Relaxed structures: P41212 SiO2(001) on P-1 HfZrO4(001) [baddeleyite (001)]

1 cell of SiO2(001) on 1 of HfZrO4(001), with [010] along [100]; the film is strained by +4.9% and +3.3% in the plane and −1.8% along its normal. The learned potential PET-MAD placed the film on the substrate, for up to three pairs of terminations. DFT then relaxed up to 6 Å on each side of the interface, with the rest of the substrate held and the rest of the film rigid, and the same atoms of each slab alone.

The interface (8 Hf, 54 O, 11 Si and 8 Zr atoms), relaxed in r2SCAN+rVV10:
81
Lattice="5.1182 0 0 0.0125 5.1936 0 0 0 53.76" pbc="T T F"
O 3.239 4.133 7.382
O 0.469 1.612 7.702
Hf 2.005 2.866 8.306
Zr 4.379 0.219 8.51
O 0.769 4.178 9.046
O 2.803 1.336 9.442
O 3.156 3.843 9.964
O 5.11 0.973 10.481
Zr 1.675 5.004 10.875
Hf 3.931 2.415 11.258
O 0.477 3.546 11.622
O 2.356 1.329 12.208
O 2.816 3.974 12.525
O 4.668 1.769 13.196
Hf 1.277 2.839 13.473
Zr 3.487 0.25 13.901
O 0.108 4.355 14.176
O 1.907 1.379 14.889
O 2.418 3.871 15.105
O 4.216 0.894 15.817
Zr 0.838 4.999 16.092
Hf 3.048 2.41 16.52
O 4.775 3.48 16.797
O 1.483 1.296 17.5
O 1.979 3.943 17.716
O 3.805 1.758 18.42
Hf 0.415 2.828 18.697
Zr 2.624 0.239 19.125
O 4.364 4.344 19.4
O 1.045 1.368 20.113
O 1.555 3.859 20.328
O 3.354 0.883 21.041
Zr 5.094 4.988 21.316
Hf 2.185 2.399 21.744
O 3.913 3.469 22.021
O 0.634 1.278 22.714
O 1.115 3.931 22.962
O 2.973 1.688 23.612
Hf 4.66 2.813 23.921
Zr 1.789 0.221 24.372
O 3.429 4.222 24.723
O 0.192 1.327 25.287
O 0.66 3.839 25.591
O 2.609 1.003 26.268
Zr 4.253 4.984 26.623
Hf 1.2 2.317 26.945
O 2.702 3.645 27.619
O 0.148 0.925 27.827
O 5.066 3.501 28.191
Si 3.637 3.309 28.921
O 3.189 1.866 29.492
O 3.423 4.437 30.061
Si 3.544 0.75 30.623
O 5.04 1.033 31.152
O 2.487 0.927 31.828
Si 0.971 0.746 32.349
O 0.792 4.419 32.862
O 0.72 1.823 33.527
Si 0.515 3.342 34.038
O 4.099 3.53 34.513
O 1.54 3.625 35.256
Si 3.075 3.809 35.732
O 3.26 0.146 36.223
O 3.372 2.743 36.913
Si 3.557 1.212 37.404
O 5.091 1.021 37.879
O 2.531 0.928 38.622
Si 0.996 0.744 39.1
O 0.814 4.408 39.593
O 0.698 1.81 40.281
Si 0.515 3.342 40.773
O 4.099 3.53 41.249
O 1.543 3.587 41.997
Si 3.079 3.72 42.487
O 3.272 5.191 43.107
O 3.379 2.592 43.595
Si 3.489 1.115 44.235
O 4.968 0.902 44.851
O 2.362 1.002 45.39
Si 0.964 1.745 45.645
O 0.736 3.048 46.376

The strained slab of P41212 SiO2(001) alone (22 O and 11 Si atoms), relaxed in r2SCAN+rVV10:
33
Lattice="5.1182 0 0 0.0125 5.1936 0 0 0 32" pbc="T T F"
O 0.311 3.533 7.072
Si 4.096 3.391 7.768
O 3.307 2.032 8.095
O 3.29 4.581 8.483
Si 3.495 0.836 9.162
O 4.983 0.986 9.766
O 2.432 0.979 10.364
Si 0.946 0.744 10.933
O 0.815 4.415 11.46
O 0.706 1.818 12.119
Si 0.521 3.338 12.632
O 4.105 3.526 13.107
O 1.546 3.621 13.85
Si 3.081 3.805 14.326
O 3.266 0.142 14.817
O 3.377 2.739 15.507
Si 3.562 1.208 15.998
O 5.096 1.017 16.473
O 2.537 0.924 17.216
Si 1.002 0.74 17.694
O 0.819 4.404 18.187
O 0.704 1.806 18.875
Si 0.521 3.338 19.367
O 4.105 3.526 19.843
O 1.549 3.583 20.591
Si 3.084 3.716 21.081
O 3.278 5.187 21.701
O 3.384 2.588 22.189
Si 3.495 1.111 22.829
O 4.974 0.898 23.445
O 2.368 0.999 23.984
Si 0.97 1.741 24.239
O 0.742 3.045 24.97

The interface (8 Hf, 54 O, 11 Si and 8 Zr atoms), relaxed in r2SCAN+rVV10:
81
Lattice="5.1182 0 0 0.0125 5.1936 0 0 0 53.76" pbc="T T F"
O 2.811 3.72 7.394
O 5.106 1.075 7.737
Zr 1.569 5.01 8.29
Hf 3.939 2.479 8.572
O 0.357 3.677 9.053
O 2.361 1.356 9.46
O 2.75 3.999 9.964
O 4.689 1.725 10.501
Hf 1.266 2.856 10.876
Zr 3.507 0.26 11.257
O 0.067 4.308 11.621
O 1.918 1.36 12.217
O 2.393 3.861 12.526
O 4.216 0.894 13.212
Zr 0.838 4.999 13.488
Hf 3.048 2.41 13.915
O 4.775 3.48 14.193
O 1.483 1.296 14.896
O 1.979 3.943 15.112
O 3.805 1.758 15.816
Hf 0.415 2.828 16.093
Zr 2.624 0.239 16.521
O 4.364 4.344 16.796
O 1.045 1.368 17.508
O 1.555 3.859 17.724
O 3.354 0.883 18.436
Zr 5.094 4.988 18.712
Hf 2.185 2.399 19.139
O 3.913 3.469 19.416
O 0.621 1.284 20.12
O 1.117 3.932 20.336
O 2.943 1.747 21.04
Hf 4.67 2.817 21.317
Zr 1.762 0.228 21.745
O 3.502 4.333 22.02
O 0.196 1.355 22.72
O 0.692 3.852 22.973
O 2.53 0.936 23.62
Zr 4.226 4.984 23.936
Hf 1.349 2.389 24.385
O 2.979 3.571 24.741
O 4.884 1.301 25.293
O 0.223 3.937 25.603
O 2.189 1.597 26.258
Hf 3.823 2.796 26.599
Zr 0.78 0.278 26.974
O 2.307 4.075 27.603
O 4.792 1.616 27.836
O 4.657 4.212 28.206
Si 3.223 4.398 28.923
O 2.747 0.65 29.485
O 2.97 3.275 30.061
Si 3.116 1.767 30.615
O 4.626 1.532 31.125
O 2.071 1.572 31.827
Si 0.558 1.337 32.336
O 0.422 5.011 32.861
O 0.267 2.416 33.504
Si 0.107 3.936 34.028
O 3.691 4.124 34.504
O 1.132 4.219 35.246
Si 2.667 4.403 35.723
O 2.852 0.74 36.214
O 2.964 3.337 36.904
Si 3.149 1.806 37.395
O 4.683 1.615 37.87
O 2.123 1.522 38.613
Si 0.588 1.338 39.09
O 0.406 5.002 39.583
O 0.29 2.404 40.271
Si 0.107 3.936 40.764
O 3.691 4.124 41.239
O 1.135 4.181 41.988
Si 2.671 4.314 42.477
O 2.852 0.591 43.098
O 2.971 3.186 43.586
Si 3.081 1.709 44.225
O 4.56 1.496 44.842
O 1.954 1.597 45.381
Si 0.556 2.339 45.636
O 0.328 3.642 46.367

The interface (8 Hf, 54 O, 11 Si and 8 Zr atoms), relaxed in r2SCAN+rVV10:
81
Lattice="5.1182 0 0 0.0125 5.1936 0 0 0 53.76" pbc="T T F"
O 3.239 4.133 7.384
O 0.469 1.612 7.704
Hf 2.005 2.866 8.308
Zr 4.379 0.219 8.512
O 0.769 4.178 9.048
O 2.803 1.336 9.444
O 3.156 3.843 9.966
O 5.11 0.973 10.483
Zr 1.675 5.004 10.877
Hf 3.931 2.415 11.26
O 0.477 3.546 11.624
O 2.356 1.329 12.21
O 2.816 3.974 12.527
O 4.668 1.769 13.198
Hf 1.277 2.839 13.476
Zr 3.487 0.25 13.903
O 0.108 4.355 14.179
O 1.907 1.379 14.891
O 2.418 3.871 15.107
O 4.216 0.894 15.819
Zr 0.838 4.999 16.094
Hf 3.048 2.41 16.522
O 4.775 3.48 16.799
O 1.483 1.296 17.503
O 1.979 3.943 17.719
O 3.805 1.758 18.422
Hf 0.415 2.828 18.699
Zr 2.624 0.239 19.127
O 4.364 4.344 19.403
O 1.045 1.368 20.115
O 1.555 3.859 20.331
O 3.354 0.883 21.043
Zr 5.094 4.988 21.318
Hf 2.185 2.399 21.746
O 3.913 3.469 22.023
O 0.634 1.278 22.716
O 1.115 3.931 22.965
O 2.974 1.687 23.614
Hf 4.66 2.813 23.923
Zr 1.792 0.22 24.375
O 3.429 4.22 24.728
O 0.194 1.327 25.289
O 0.659 3.84 25.595
O 2.616 1.004 26.269
Zr 4.256 4.982 26.63
Hf 1.202 2.314 26.942
O 2.701 3.64 27.617
O 0.171 0.91 27.826
O 5.061 3.486 28.202
Si 3.628 3.292 28.922
O 3.205 1.836 29.475
O 3.396 4.41 30.066
Si 3.098 0.698 30.63
O 1.591 0.767 31.19
O 4.149 0.999 31.811
Si 0.543 1.095 32.368
O 0.745 2.611 32.886
O 0.754 0.014 33.553
Si 0.998 3.692 34.063
O 2.532 3.504 34.538
O 5.091 3.409 35.281
Si 3.556 3.225 35.757
O 3.358 1.694 36.248
O 3.259 4.291 36.938
Si 3.062 0.629 37.429
O 1.528 0.82 37.904
O 4.088 0.912 38.647
Si 0.504 1.096 39.125
O 0.699 2.626 39.618
O 0.802 0.03 40.306
Si 0.998 3.692 40.798
O 2.532 3.504 41.274
O 5.093 3.414 42.02
Si 3.555 3.281 42.503
O 3.334 1.781 43.06
O 3.297 4.381 43.653
Si 3.116 0.68 44.223
O 1.604 0.791 44.791
O 4.207 0.967 45.385
Si 0.523 1.644 45.611
O 0.798 2.922 46.371

The strained slab of P41212 SiO2(001) alone (22 O and 11 Si atoms), relaxed in r2SCAN+rVV10:
33
Lattice="5.1182 0 0 0.0125 5.1936 0 0 0 32" pbc="T T F"
O 0.406 3.487 7.269
Si 4.145 3.297 7.861
O 3.405 1.894 8.079
O 3.252 4.451 8.514
Si 3.104 0.731 9.159
O 1.606 0.863 9.722
O 4.16 0.886 10.377
Si 0.551 1.088 10.912
O 0.694 2.611 11.443
O 0.807 0.011 12.093
Si 1 3.687 12.612
O 2.535 3.498 13.088
O 5.094 3.403 13.83
Si 3.559 3.219 14.306
O 3.361 1.689 14.797
O 3.262 4.285 15.488
Si 3.065 0.623 15.979
O 1.531 0.814 16.454
O 4.09 0.906 17.197
Si 0.507 1.09 17.674
O 0.702 2.62 18.167
O 0.805 0.025 18.855
Si 1 3.687 19.348
O 2.535 3.498 19.823
O 5.096 3.409 20.57
Si 3.558 3.276 21.052
O 3.337 1.775 21.609
O 3.3 4.375 22.202
Si 3.119 0.674 22.772
O 1.607 0.785 23.341
O 4.21 0.962 23.934
Si 0.526 1.639 24.161
O 0.801 2.917 24.92
